Relaxed surfaces of CsCo24Ge26 (P6/mmm)

Miller indices refer to the conventional cell with roughly a = 4.9 Å, c = 36.3 Å. A slab's termination, or an adsorbate's site, needn't be the most stable one. Unless it was free, the lattice is the bulk crystal's, which may come from another functional.

A (10-11) slab (72 Co, 3 Cs and 78 Ge atoms), relaxed in r2SCAN with the first 70 atoms held:
153
Lattice="4.9205 0 0 2.4602 36.4805 0 0 0 30.5845" pbc="T T F"
Ge 4.92 2.042 12.422
Ge 2.46 15.582 12.584
Co 4.92 15.584 12.585
Ge 4.92 29.103 12.744
Ge 4.92 5.884 12.874
Ge 2.46 19.405 13.034
Co 4.92 19.403 13.034
Ge 4.92 32.945 13.196
Ge 4.92 9.699 13.323
Co 1.23 3.897 13.355
Co 3.69 3.897 13.355
Ge 2.46 23.217 13.482
Co 4.92 23.217 13.482
Ge 2.46 1.876 13.833
Co 1.23 7.713 13.804
Co 3.69 7.713 13.804
Ge 4.92 13.515 13.772
Ge 2.46 27.015 13.929
Co 4.92 27.026 13.93
Ge 4.92 17.328 14.22
Ge 2.46 5.718 14.285
Co 1.23 11.521 14.252
Co 3.69 11.521 14.252
Co 4.92 30.841 14.379
Ge 2.46 30.874 14.383
Ge 2.46 9.534 14.733
Co 1.23 15.335 14.701
Co 3.69 15.335 14.701
Ge 4.92 21.14 14.668
Cs 2.46 35.485 14.925
Co 3.69 19.154 15.15
Co 6.151 19.154 15.15
Ge 4.92 24.956 15.117
Ge 2.46 13.349 15.182
Co 2.46 3.648 15.471
Ge 4.92 3.615 15.468
Ge 2.46 17.162 15.631
Co 3.69 22.968 15.598
Co 6.151 22.968 15.598
Ge 4.92 28.771 15.566
Co 2.46 7.464 15.92
Ge 4.92 7.474 15.921
Co 3.69 26.777 16.046
Co 6.151 26.777 16.046
Ge 4.92 32.613 16.018
Ge 2.46 20.974 16.079
Co 2.46 11.273 16.368
Ge 4.92 11.273 16.368
Ge 2.46 24.79 16.528
Co 3.69 30.592 16.495
Co 6.151 30.592 16.495
Ge 2.46 1.544 16.654
Co 2.46 15.086 16.817
Ge 4.92 15.084 16.816
Ge 2.46 28.605 16.977
Ge 2.46 5.386 17.106
Co 2.46 18.905 17.266
Ge 4.92 18.907 17.266
Ge 2.46 32.447 17.428
Co 1.23 3.399 17.587
Co 3.69 3.399 17.587
Ge 2.46 9.202 17.555
Co 2.46 22.719 17.714
Ge 4.92 22.719 17.714
Co 1.23 7.215 18.036
Co 3.69 7.215 18.036
Ge 2.46 13.018 18.004
Ge 4.92 1.378 18.065
Co 2.46 26.528 18.162
Ge 4.92 26.517 18.161
Ge 2.46 2.46 8.501
Ge 2.46 6.29 8.831
Co 1.279 4.318 9.286
Co 3.641 4.318 9.286
Ge 2.46 10.158 9.269
Ge 4.92 2.302 9.656
Co 1.305 8.161 9.695
Co 3.615 8.161 9.694
Ge 2.46 13.975 9.721
Ge 4.92 6.225 9.923
Co 1.293 11.992 10.136
Co 3.627 11.992 10.136
Ge 2.46 17.806 10.16
Co 2.461 31.329 10.215
Ge 4.921 10.021 10.343
Ge 4.921 31.383 10.294
Cs 4.934 35.711 10.468
Co 1.289 15.821 10.563
Co 3.632 15.821 10.563
Ge 2.46 21.631 10.614
Ge 4.921 13.858 10.82
Co 3.632 19.644 11.013
Co 6.208 19.644 11.014
Ge 2.46 25.46 11.051
Ge 2.459 29.271 11.217
Ge 2.46 4.07 11.32
Co 4.92 4.203 11.258
Ge 4.92 17.673 11.274
Co 3.635 23.471 11.465
Co 6.205 23.471 11.465
Co 4.92 7.985 11.684
Ge 4.92 21.494 11.719
Ge 2.464 33.098 11.719
Ge 2.46 7.941 11.756
Co 3.623 27.302 11.92
Co 6.217 27.302 11.919
Co 4.92 11.763 12.117
Ge 4.921 25.338 12.144
Ge 2.46 11.757 12.198
Co 3.676 31.078 12.326
Co 6.165 31.081 12.326
Co 1.213 11.025 18.46
Co 3.708 11.024 18.46
Ge 2.46 16.821 18.487
Ge 4.921 30.37 18.525
Co 2.461 30.292 18.599
Ge 4.921 5.18 18.713
Co 1.212 14.831 18.915
Co 3.708 14.83 18.915
Ge 2.461 20.631 18.934
Ge 4.921 9.011 19.125
Cs 4.917 35.16 19.344
Co 3.709 18.652 19.366
Co 6.132 18.652 19.366
Ge 2.46 24.44 19.377
Ge 2.46 3.037 19.608
Ge 4.92 12.827 19.575
Co 4.92 3.066 19.671
Co 3.711 22.46 19.809
Co 6.13 22.459 19.809
Ge 2.46 28.221 19.886
Ge 4.92 16.636 20.02
Ge 2.46 6.963 20.081
Co 4.92 6.965 20.167
Co 3.716 26.237 20.247
Co 6.124 26.237 20.247
Ge 2.459 32.081 20.288
Ge 2.46 10.787 20.511
Ge 4.92 20.446 20.481
Co 4.92 10.773 20.603
Co 3.758 30.074 20.56
Co 6.082 30.072 20.56
Ge 2.46 14.593 20.97
Ge 4.92 24.253 20.962
Co 4.92 14.583 21.06
Ge 4.92 28.13 21.317
Ge 2.46 18.392 21.418
Ge 4.921 31.912 21.449
Co 4.921 18.385 21.509
Ge 2.46 22.212 21.863
Co 4.921 22.198 21.96
Ge 2.46 26.088 22.298
Co 4.921 26.095 22.374

A (10-13) slab (72 Co, 3 Cs and 78 Ge atoms), relaxed in r2SCAN with the first 59 atoms held:
153
Lattice="4.9205 0 0 2.4602 38.42 0 0 0 28.6819" pbc="T T F"
Co 3.69 20.391 12.24
Co 6.151 20.391 12.24
Ge 4.92 22.436 12.208
Ge 2.46 18.34 12.27
Co 1.23 8.104 12.423
Co 3.69 8.104 12.423
Ge 2.46 10.155 12.394
Ge 4.92 6.059 12.455
Ge 2.46 36.263 12.568
Co 4.92 28.339 12.785
Ge 2.46 28.371 12.796
Co 2.46 16.06 12.971
Ge 4.92 16.062 12.972
Ge 2.46 3.789 13.16
Co 4.92 3.779 13.157
Ge 2.46 21.963 13.548
Co 3.69 24.007 13.516
Co 6.151 24.007 13.516
Ge 4.92 26.058 13.487
Ge 4.92 9.682 13.733
Co 1.23 11.725 13.701
Co 3.69 11.725 13.701
Ge 2.46 13.775 13.671
Ge 4.92 1.491 13.856
Ge 4.92 35.79 13.908
Co 3.69 37.867 13.888
Co 6.151 37.867 13.888
Co 2.46 19.682 14.249
Ge 4.92 19.681 14.249
Cs 2.46 32.748 14.341
Ge 2.46 7.395 14.433
Co 4.92 7.395 14.433
Ge 2.46 25.586 14.826
Co 3.69 27.63 14.794
Co 6.151 27.63 14.794
Ge 4.92 29.707 14.774
Ge 2.46 17.395 14.948
Ge 4.92 13.302 15.011
Co 1.23 15.351 14.981
Co 3.69 15.351 14.981
Ge 4.92 5.114 15.134
Ge 2.46 1.018 15.195
Co 1.23 3.07 15.166
Co 3.69 3.07 15.166
Co 2.46 23.298 15.525
Ge 4.92 23.288 15.522
Ge 2.46 11.014 15.71
Co 4.92 11.016 15.71
Ge 2.46 37.126 15.886
Co 4.92 37.158 15.897
Ge 2.46 29.234 16.113
Ge 2.46 21.018 16.227
Ge 4.92 16.922 16.288
Co 1.23 18.973 16.258
Co 3.69 18.973 16.258
Co 1.23 6.686 16.442
Co 3.69 6.686 16.442
Ge 4.92 8.737 16.412
Ge 2.46 4.641 16.473
Ge 4.92 19.799 8.168
Ge 2.46 23.8 8.264
Co 3.614 21.746 8.384
Co 6.227 21.746 8.384
Co 2.46 29.695 8.807
Ge 4.92 37.691 8.752
Co 4.92 17.617 8.941
Ge 4.92 29.751 8.898
Ge 2.46 17.412 9.003
Ge 4.92 5.136 9.23
Co 2.46 5.152 9.152
Ge 2.46 27.463 9.343
Ge 4.92 23.432 9.355
Ge 4.92 15.247 9.456
Ge 2.46 11.239 9.609
Co 3.617 25.38 9.603
Co 6.224 25.38 9.603
Ge 2.46 2.925 9.706
Co 1.133 13.165 9.867
Co 3.788 13.165 9.867
Ge 2.46 37.271 9.853
Co 1.302 0.863 10.042
Co 3.618 0.863 10.042
Cs 4.92 34.055 10.072
Ge 2.46 20.989 10.256
Co 4.92 21.137 10.255
Co 2.46 9.033 10.391
Ge 4.92 8.818 10.477
Ge 2.46 31.121 10.636
Ge 4.92 27.018 10.715
Co 3.672 29.017 10.824
Co 6.169 29.017 10.824
Ge 2.46 6.679 10.887
Ge 2.46 14.761 10.901
Ge 4.92 18.839 10.901
Co 1.212 16.775 10.974
Co 3.709 16.775 10.974
Ge 4.92 2.522 11.097
Co 1.262 4.537 11.189
Co 3.658 4.537 11.189
Co 4.92 24.698 11.481
Ge 2.46 24.684 11.559
Ge 4.92 12.359 11.731
Co 2.46 12.46 11.72
Co 4.92 0.208 11.901
Ge 2.46 0.119 11.962
Ge 4.92 30.652 12.06
Ge 4.92 34.845 16.622
Ge 4.92 26.958 16.72
Co 2.46 26.869 16.781
Co 4.92 14.617 16.962
Ge 2.46 14.718 16.951
Ge 4.92 2.393 17.123
Co 2.46 2.379 17.201
Co 3.723 22.54 17.492
Co 6.118 22.54 17.492
Ge 2.46 24.555 17.584
Co 1.249 10.302 17.708
Co 3.672 10.302 17.708
Ge 2.46 8.238 17.781
Ge 4.92 12.316 17.781
Ge 4.92 20.398 17.795
Co 3.672 36.479 17.858
Co 6.169 36.479 17.858
Ge 2.46 0.059 17.966
Ge 2.46 34.376 18.045
Ge 2.46 18.259 18.205
Co 4.92 18.043 18.291
Co 2.46 5.94 18.426
Ge 4.92 6.087 18.426
Co 3.763 26.214 18.64
Co 6.078 26.214 18.64
Cs 4.92 31.442 18.61
Co 1.328 13.912 18.814
Co 3.593 13.912 18.814
Ge 2.46 28.226 18.829
Ge 4.92 24.152 18.976
Co 1.156 1.697 19.079
Co 3.764 1.697 19.079
Ge 4.92 15.838 19.073
Ge 2.46 11.83 19.226
Ge 2.46 3.645 19.327
Ge 2.46 38.033 19.339
Ge 2.46 21.941 19.452
Co 4.92 21.924 19.53
Co 2.46 9.46 19.741
Ge 4.92 9.665 19.679
Ge 4.92 35.746 19.784
Ge 4.92 27.806 19.93
Co 2.46 35.802 19.875
Co 1.153 5.331 20.298
Co 3.767 5.331 20.298
Ge 4.92 3.277 20.418
Ge 2.46 7.278 20.514

A (10-13) slab (72 Co, 3 Cs and 78 Ge atoms), relaxed in r2SCAN with the first 59 atoms held:
153
Lattice="4.9205 0 0 2.4602 38.42 0 0 0 28.311" pbc="T T F"
Ge 2.46 23.854 12.023
Ge 4.92 19.758 12.084
Co 3.69 21.809 12.055
Co 6.151 21.809 12.055
Co 1.23 9.522 12.238
Co 3.69 9.522 12.238
Ge 4.92 11.573 12.208
Ge 2.46 7.477 12.27
Ge 4.92 37.681 12.383
Co 2.46 29.757 12.6
Ge 4.92 29.788 12.611
Ge 2.46 17.48 12.787
Co 4.92 17.478 12.786
Co 2.46 5.197 12.971
Ge 4.92 5.207 12.975
Co 3.69 25.425 13.331
Co 6.151 25.425 13.331
Ge 2.46 27.476 13.301
Ge 4.92 23.381 13.362
Ge 2.46 11.1 13.548
Co 1.23 13.143 13.516
Co 3.69 13.143 13.516
Ge 4.92 15.193 13.486
Co 1.23 0.865 13.702
Co 3.69 0.865 13.702
Ge 2.46 2.909 13.67
Ge 2.46 37.208 13.722
Ge 2.46 21.099 14.064
Co 4.92 21.1 14.064
Co 2.46 8.813 14.247
Ge 4.92 8.813 14.247
Cs 4.92 34.166 14.155
Ge 4.92 27.004 14.641
Co 3.69 29.048 14.609
Co 6.151 29.048 14.609
Ge 2.46 31.125 14.588
Ge 2.46 14.72 14.825
Co 1.23 16.769 14.795
Co 3.69 16.769 14.795
Ge 4.92 18.813 14.763
Ge 2.46 6.532 14.948
Ge 4.92 2.436 15.01
Co 1.23 4.488 14.98
Co 3.69 4.488 14.98
Ge 2.46 24.706 15.336
Co 4.92 24.716 15.34
Co 2.46 12.434 15.525
Ge 4.92 12.432 15.524
Ge 2.46 0.124 15.7
Co 4.92 0.156 15.711
Ge 4.92 30.652 15.928
Ge 4.92 22.436 16.041
Ge 2.46 18.34 16.102
Co 3.69 20.391 16.073
Co 6.151 20.391 16.073
Ge 2.46 10.155 16.227
Ge 4.92 6.059 16.288
Co 1.23 8.104 16.256
Co 3.69 8.104 16.256
Ge 4.92 8.948 8.164
Ge 2.46 12.952 8.272
Co 1.308 10.895 8.391
Co 3.612 10.895 8.391
Ge 4.92 0.727 8.53
Co 4.92 31.113 8.61
Ge 2.46 31.143 8.711
Co 2.46 18.852 8.776
Co 4.92 6.75 8.94
Ge 4.92 18.838 8.855
Ge 2.46 6.553 8.993
Ge 4.92 28.867 9.073
Ge 2.46 24.903 9.249
Ge 2.46 16.625 9.345
Ge 4.92 12.589 9.355
Ge 4.92 4.398 9.514
Co 3.785 26.814 9.491
Co 6.056 26.814 9.491
Ge 2.46 0.304 9.635
Co 1.306 14.545 9.611
Co 3.615 14.545 9.611
Co 1.151 2.303 9.849
Co 3.77 2.303 9.849
Cs 2.46 35.515 9.924
Co 2.46 22.707 10.019
Ge 4.92 22.5 10.102
Ge 2.46 10.139 10.26
Co 4.92 10.292 10.26
Ge 2.46 20.356 10.533
Ge 2.46 28.416 10.544
Ge 4.92 32.52 10.454
Co 3.715 30.404 10.621
Co 6.126 30.404 10.621
Ge 4.92 16.191 10.71
Co 1.256 18.222 10.812
Co 3.665 18.222 10.812
Ge 2.46 3.932 10.911
Ge 4.92 7.996 10.882
Co 1.211 5.938 10.98
Co 3.709 5.938 10.98
Ge 4.92 26.036 11.362
Co 2.46 26.135 11.353
Co 4.92 13.855 11.485
Ge 2.46 13.842 11.564
Co 2.46 1.621 11.706
Ge 4.92 1.542 11.771
Ge 2.46 32.057 11.838
Ge 2.46 28.371 16.539
Ge 2.46 36.276 16.473
Co 4.92 28.292 16.605
Ge 4.92 16.07 16.747
Co 2.46 16.058 16.826
Ge 2.46 3.877 16.949
Co 4.92 3.778 16.958
Co 3.672 23.974 17.331
Co 6.169 23.974 17.331
Ge 2.46 21.917 17.429
Ge 4.92 25.98 17.4
Co 1.204 11.69 17.499
Co 3.716 11.69 17.499
Ge 2.46 13.721 17.601
Co 3.715 37.929 17.69
Co 6.126 37.929 17.69
Ge 4.92 1.497 17.767
Ge 4.92 9.556 17.778
Ge 4.92 35.813 17.857
Co 2.46 19.621 18.051
Ge 4.92 19.774 18.051
Ge 2.46 7.413 18.209
Co 4.92 7.206 18.292
Cs 2.46 32.818 18.387
Co 3.611 27.61 18.462
Co 6.23 27.61 18.462
Co 1.154 15.368 18.7
Co 3.766 15.368 18.7
Ge 4.92 29.608 18.676
Co 1.324 3.098 18.82
Co 3.596 3.098 18.82
Ge 2.46 25.515 18.796
Ge 4.92 13.288 18.966
Ge 2.46 17.324 18.956
Ge 4.92 5.009 19.062
Ge 2.46 1.046 19.238
Ge 4.92 23.36 19.318
Co 2.46 23.163 19.371
Ge 2.46 11.074 19.455
Co 4.92 11.061 19.535
Ge 2.46 37.19 19.6
Co 4.92 37.219 19.7
Ge 2.46 29.185 19.781
Co 3.768 19.018 19.92
Co 6.072 19.018 19.92
Ge 4.92 16.961 20.039
Ge 2.46 20.965 20.147

A (10-12) slab (72 Co, 3 Cs and 78 Ge atoms), relaxed in r2SCAN with the first 59 atoms held:
153
Lattice="4.9205 0 0 0 37.2197 0 0 0 29.0714" pbc="T T F"
Co 0 7.316 12.338
Ge 2.46 7.326 12.34
Ge 0 13.247 12.274
Ge 0 1.351 12.394
Ge 2.46 32.941 12.529
Ge 2.46 21.046 12.649
Ge 0 26.966 12.583
Co 2.46 26.977 12.585
Co 1.23 19.018 12.902
Co 3.69 19.018 12.902
Co 0 11.049 13.216
Ge 2.46 11.049 13.216
Ge 0 16.984 13.153
Ge 0 5.117 13.28
Co 1.23 3.088 13.532
Co 3.69 3.088 13.532
Ge 2.46 24.786 13.529
Ge 0 30.749 13.473
Co 2.46 30.717 13.465
Ge 2.46 1.026 13.777
Co 1.23 22.756 13.781
Co 3.69 22.756 13.781
Ge 0 20.72 14.032
Co 0 14.787 14.095
Ge 2.46 14.785 14.095
Ge 0 8.856 14.16
Co 1.23 6.828 14.412
Co 3.69 6.828 14.412
Ge 2.46 28.525 14.409
Cs 0 35.268 14.536
Ge 2.46 4.792 14.663
Co 1.23 26.489 14.659
Co 3.69 26.489 14.659
Ge 0 24.46 14.912
Ge 0 12.596 15.039
Co 0 18.53 14.976
Ge 2.46 18.532 14.976
Co 1.23 10.561 15.29
Co 3.69 10.561 15.29
Ge 2.46 32.291 15.295
Ge 2.46 8.531 15.542
Co 1.23 30.229 15.539
Co 3.69 30.229 15.539
Ge 0 2.568 15.599
Co 2.46 2.6 15.606
Ge 0 28.2 15.791
Ge 0 16.333 15.918
Co 0 22.268 15.855
Ge 2.46 22.268 15.855
Co 1.23 14.299 16.17
Co 3.69 14.299 16.17
Ge 2.46 12.271 16.422
Ge 2.46 0.375 16.542
Co 2.46 6.34 16.486
Ge 0 6.35 16.489
Co 0 26.001 16.733
Ge 2.46 25.991 16.731
Ge 0 31.966 16.677
Ge 0 20.07 16.797
Co 2.46 8.232 8.204
Ge 0 8.229 8.28
Ge 2.46 2.357 8.445
Ge 0 21.971 8.563
Ge 2.46 18.011 8.877
Co 1.143 19.944 8.928
Co 3.778 19.944 8.928
Ge 2.46 6.091 9.019
Co 2.46 12.062 9.06
Ge 0 12.035 9.161
Co 0 31.678 9.38
Ge 0 25.717 9.523
Ge 2.46 31.735 9.465
Ge 0 2.049 9.587
Co 1.3 4.073 9.553
Co 3.62 4.073 9.553
Ge 2.46 21.714 9.7
Co 1.161 23.681 9.738
Co 3.759 23.681 9.738
Ge 2.46 9.9 9.813
Co 2.46 15.947 9.909
Ge 0 15.748 10.006
Ge 0 29.511 10.122
Cs 2.46 36.101 10.146
Co 1.256 7.848 10.302
Co 3.664 7.848 10.302
Ge 0 5.833 10.433
Ge 2.46 25.484 10.598
Co 1.16 27.458 10.606
Co 3.76 27.458 10.606
Ge 2.46 13.657 10.696
Ge 0 19.399 10.873
Co 2.46 19.549 10.851
Ge 0 33.271 11.066
Co 1.253 11.555 11.166
Co 3.667 11.555 11.166
Ge 0 9.534 11.367
Ge 2.46 3.541 11.542
Co 0 3.624 11.474
Ge 2.46 29.189 11.546
Co 1.213 31.193 11.451
Co 3.708 31.193 11.451
Ge 2.46 17.33 11.748
Co 2.46 23.253 11.684
Ge 0 23.212 11.758
Co 1.244 15.267 12.021
Co 3.676 15.267 12.021
Co 1.244 18.049 17.051
Co 3.676 18.049 17.051
Ge 0 10.105 17.314
Ge 2.46 15.987 17.324
Co 2.46 10.064 17.388
Ge 2.46 4.128 17.526
Ge 2.46 29.775 17.53
Co 1.213 2.123 17.621
Co 3.708 2.123 17.621
Co 0 29.692 17.597
Ge 0 23.782 17.704
Co 1.253 21.762 17.906
Co 3.667 21.762 17.906
Ge 0 0.045 18.006
Co 2.46 13.768 18.221
Ge 0 13.918 18.199
Ge 2.46 19.66 18.376
Co 1.16 5.859 18.465
Co 3.76 5.859 18.465
Ge 2.46 7.833 18.474
Ge 0 27.483 18.638
Co 1.256 25.469 18.769
Co 3.664 25.469 18.769
Ge 0 3.806 18.95
Cs 2.46 34.435 18.925
Ge 0 17.569 19.065
Co 2.46 17.37 19.163
Co 1.161 9.635 19.333
Co 3.759 9.635 19.333
Ge 2.46 23.417 19.259
Ge 2.46 11.603 19.371
Ge 0 7.599 19.549
Co 1.3 29.244 19.518
Co 3.62 29.244 19.518
Ge 0 31.268 19.485
Ge 2.46 1.581 19.607
Co 0 1.638 19.692
Ge 0 21.282 19.91
Co 2.46 21.254 20.011
Co 1.143 13.373 20.144
Co 3.778 13.373 20.144
Ge 2.46 27.226 20.053
Ge 2.46 15.306 20.195
Ge 0 11.345 20.509
Ge 2.46 30.96 20.627
Ge 0 25.088 20.791
Co 2.46 25.085 20.868

A (10-11) slab (72 Co, 3 Cs and 78 Ge atoms), relaxed in r2SCAN with the first 76 atoms held:
153
Lattice="4.9205 0 0 2.4602 36.4805 0 0 0 31.0372" pbc="T T F"
Ge 4.92 2.042 12.422
Ge 2.46 15.582 12.584
Co 4.92 15.584 12.585
Ge 4.92 29.103 12.744
Ge 4.92 5.884 12.874
Ge 2.46 19.405 13.034
Co 4.92 19.403 13.034
Ge 4.92 32.945 13.196
Ge 4.92 9.699 13.323
Co 1.23 3.897 13.355
Co 3.69 3.897 13.355
Ge 2.46 23.217 13.482
Co 4.92 23.217 13.482
Ge 2.46 1.876 13.833
Co 1.23 7.713 13.804
Co 3.69 7.713 13.804
Ge 4.92 13.515 13.772
Ge 2.46 27.015 13.929
Co 4.92 27.026 13.93
Ge 4.92 17.328 14.22
Ge 2.46 5.718 14.285
Co 1.23 11.521 14.252
Co 3.69 11.521 14.252
Co 4.92 30.841 14.379
Ge 2.46 30.874 14.383
Ge 2.46 9.534 14.733
Co 1.23 15.335 14.701
Co 3.69 15.335 14.701
Ge 4.92 21.14 14.668
Cs 2.46 35.485 14.925
Co 3.69 19.154 15.15
Co 6.151 19.154 15.15
Ge 4.92 24.956 15.117
Ge 2.46 13.349 15.182
Co 2.46 3.648 15.471
Ge 4.92 3.615 15.468
Ge 2.46 17.162 15.631
Co 3.69 22.968 15.598
Co 6.151 22.968 15.598
Ge 4.92 28.771 15.566
Co 2.46 7.464 15.92
Ge 4.92 7.474 15.921
Co 3.69 26.777 16.046
Co 6.151 26.777 16.046
Ge 4.92 32.613 16.018
Ge 2.46 20.974 16.079
Co 2.46 11.273 16.368
Ge 4.92 11.273 16.368
Ge 2.46 24.79 16.528
Co 3.69 30.592 16.495
Co 6.151 30.592 16.495
Ge 2.46 1.544 16.654
Co 2.46 15.086 16.817
Ge 4.92 15.084 16.816
Ge 2.46 28.605 16.977
Ge 2.46 5.386 17.106
Co 2.46 18.905 17.266
Ge 4.92 18.907 17.266
Ge 2.46 32.447 17.428
Co 1.23 3.399 17.587
Co 3.69 3.399 17.587
Ge 2.46 9.202 17.555
Co 2.46 22.719 17.714
Ge 4.92 22.719 17.714
Co 1.23 7.215 18.036
Co 3.69 7.215 18.036
Ge 2.46 13.018 18.004
Ge 4.92 1.378 18.065
Co 2.46 26.528 18.162
Ge 4.92 26.517 18.161
Ge 4.92 5.221 18.517
Co 1.23 11.024 18.484
Co 3.69 11.024 18.484
Ge 2.46 16.83 18.452
Co 2.46 30.343 18.611
Ge 4.92 30.377 18.615
Co 2.46 16.033 8.365
Ge 4.92 16.042 8.444
Ge 2.461 2.475 8.496
Ge 2.461 6.32 8.838
Co 2.46 19.906 8.785
Ge 4.921 19.892 8.884
Co 1.283 4.34 9.287
Co 3.638 4.339 9.287
Ge 2.46 10.195 9.275
Co 2.46 23.777 9.28
Ge 2.46 14.012 9.437
Ge 4.921 23.752 9.355
Ge 4.921 2.327 9.644
Co 1.302 8.194 9.696
Co 3.619 8.194 9.697
Ge 2.46 17.858 9.802
Ge 4.921 6.244 9.924
Co 1.303 12.047 10.142
Co 3.617 12.047 10.143
Ge 2.46 21.665 10.247
Ge 4.92 10.068 10.332
Co 1.25 15.874 10.495
Co 3.671 15.874 10.495
Cs 4.928 35.788 10.665
Ge 2.46 25.5 10.786
Ge 4.92 13.879 10.859
Co 3.668 19.656 10.939
Co 6.173 19.656 10.939
Ge 2.46 4.08 11.32
Co 4.92 4.212 11.258
Ge 4.92 17.679 11.378
Co 3.67 23.437 11.388
Co 6.171 23.436 11.388
Ge 2.46 29.258 11.529
Co 4.92 8 11.682
Ge 2.46 7.959 11.755
Ge 4.92 21.468 11.822
Co 3.625 27.251 11.921
Co 6.216 27.251 11.921
Ge 2.461 33.068 11.934
Co 4.92 11.763 12.12
Ge 2.46 11.791 12.202
Ge 4.921 25.299 12.197
Co 3.641 31.088 12.383
Co 6.201 31.088 12.384
Co 1.169 14.83 18.822
Co 3.752 14.83 18.823
Ge 2.46 20.644 19.047
Ge 4.921 9.003 19.169
Co 3.743 18.667 19.281
Co 6.097 18.667 19.281
Cs 4.918 35.073 19.351
Ge 4.921 12.871 19.499
Ge 2.46 24.457 19.452
Ge 2.46 3.099 19.612
Co 4.92 3.134 19.651
Ge 4.921 16.68 19.659
Co 3.76 22.507 19.734
Co 6.081 22.507 19.733
Ge 2.46 28.263 19.817
Ge 2.46 6.905 20.073
Co 4.92 6.907 20.137
Ge 4.92 20.502 20.145
Co 3.715 26.3 20.254
Co 6.125 26.3 20.253
Ge 2.458 32.094 20.285
Ge 2.46 10.851 20.524
Co 4.92 10.848 20.59
Co 3.71 30.066 20.675
Co 6.13 30.064 20.675
Ge 4.921 24.249 20.892
Ge 4.92 28.082 21.422
Ge 4.922 31.921 21.727
Ge 2.46 26.014 22.292
Co 4.92 25.978 22.37
Ge 2.46 29.949 22.729
Co 4.92 29.898 22.814

A (10-10) slab (72 Co, 3 Cs and 78 Ge atoms), relaxed in r2SCAN with the first 51 atoms held:
153
Lattice="4.9205 0 0 0 36.2308 0 0 0 27.7434" pbc="T T F"
Cs 2.46 0 12.451
Ge 2.46 4.642 12.451
Co 0 4.676 12.451
Co 0 8.518 12.451
Ge 2.46 8.528 12.451
Co 0 12.353 12.451
Ge 2.46 12.353 12.451
Co 0 16.193 12.451
Ge 2.46 16.191 12.451
Co 0 20.038 12.451
Ge 2.46 20.04 12.451
Co 0 23.878 12.451
Ge 2.46 23.878 12.451
Co 0 27.713 12.451
Ge 2.46 27.702 12.451
Co 0 31.555 12.451
Ge 2.46 31.588 12.451
Ge 0 2.724 13.872
Ge 0 6.593 13.872
Ge 0 10.435 13.872
Ge 0 14.277 13.872
Ge 0 18.115 13.872
Ge 0 21.954 13.872
Ge 0 25.796 13.872
Ge 0 29.638 13.872
Ge 0 33.506 13.872
Co 1.23 4.676 14.582
Co 3.69 4.676 14.582
Co 1.23 8.518 14.582
Co 3.69 8.518 14.582
Co 1.23 12.353 14.582
Co 3.69 12.353 14.582
Co 1.23 16.193 14.582
Co 3.69 16.193 14.582
Co 1.23 20.038 14.582
Co 3.69 20.038 14.582
Co 1.23 23.878 14.582
Co 3.69 23.878 14.582
Co 1.23 27.713 14.582
Co 3.69 27.713 14.582
Co 1.23 31.555 14.582
Co 3.69 31.555 14.582
Ge 2.46 2.724 15.292
Ge 2.46 6.593 15.292
Ge 2.46 10.435 15.292
Ge 2.46 14.277 15.292
Ge 2.46 18.115 15.292
Ge 2.46 21.954 15.292
Ge 2.46 25.796 15.292
Ge 2.46 29.638 15.292
Ge 2.46 33.506 15.292
Co 2.46 4.649 8.213
Co 2.46 8.532 8.178
Co 2.46 12.364 8.178
Co 2.46 16.205 8.177
Co 2.46 20.025 8.177
Co 2.46 23.867 8.178
Co 2.46 27.699 8.178
Co 2.46 31.582 8.213
Cs 0 0 8.263
Ge 0 4.597 8.296
Ge 0 8.518 8.27
Ge 0 12.364 8.269
Ge 0 16.207 8.265
Ge 0 20.024 8.265
Ge 0 23.866 8.269
Ge 0 27.712 8.27
Ge 0 31.633 8.296
Ge 2.46 6.603 9.422
Ge 2.46 10.444 9.437
Ge 2.46 14.283 9.437
Ge 2.46 21.947 9.437
Ge 2.46 25.787 9.437
Ge 2.46 29.628 9.422
Ge 2.46 2.752 9.518
Ge 2.46 18.115 9.454
Ge 2.46 33.479 9.518
Co 1.251 8.535 10.34
Co 3.67 8.535 10.34
Co 1.249 12.358 10.338
Co 3.672 12.358 10.338
Co 1.248 16.191 10.339
Co 3.673 16.191 10.339
Co 1.248 20.039 10.339
Co 3.673 20.039 10.339
Co 1.249 23.873 10.338
Co 3.672 23.873 10.338
Co 1.251 27.696 10.34
Co 3.67 27.696 10.34
Co 1.25 4.712 10.362
Co 3.671 4.712 10.362
Co 1.25 31.519 10.362
Co 3.671 31.519 10.362
Ge 0 2.751 10.989
Ge 0 6.609 10.997
Ge 0 10.439 10.994
Ge 0 14.279 10.997
Ge 0 18.115 10.993
Ge 0 21.952 10.997
Ge 0 25.792 10.994
Ge 0 29.622 10.997
Ge 0 33.48 10.989
Ge 0 4.619 16.627
Ge 0 8.511 16.643
Ge 0 27.72 16.643
Ge 0 31.612 16.627
Cs 0 0 16.684
Co 2.46 4.736 16.705
Co 2.46 8.541 16.719
Ge 0 12.349 16.651
Co 2.46 12.345 16.729
Ge 0 16.192 16.651
Co 2.46 16.19 16.726
Ge 0 20.039 16.651
Co 2.46 20.041 16.726
Ge 0 23.882 16.651
Co 2.46 23.885 16.729
Co 2.46 27.69 16.719
Co 2.46 31.494 16.705
Ge 2.46 2.685 18.107
Ge 2.46 33.545 18.107
Ge 2.46 6.598 18.26
Ge 2.46 10.414 18.285
Ge 2.46 14.273 18.265
Ge 2.46 18.115 18.259
Ge 2.46 21.958 18.265
Ge 2.46 25.817 18.285
Ge 2.46 29.633 18.26
Co 1.177 4.64 18.679
Co 3.743 4.64 18.679
Co 1.156 8.494 18.715
Co 3.764 8.494 18.715
Co 1.167 12.345 18.726
Co 3.753 12.345 18.726
Co 1.164 16.193 18.727
Co 3.756 16.193 18.727
Co 1.164 20.038 18.727
Co 3.756 20.038 18.727
Co 1.167 23.886 18.726
Co 3.753 23.886 18.726
Co 1.156 27.737 18.715
Co 3.764 27.737 18.715
Co 1.177 31.591 18.679
Co 3.743 31.591 18.679
Ge 0 2.711 19.278
Ge 0 33.52 19.278
Ge 0 6.545 19.361
Ge 0 10.424 19.372
Ge 0 14.266 19.364
Ge 0 18.115 19.367
Ge 0 21.964 19.364
Ge 0 25.807 19.372
Ge 0 29.686 19.361
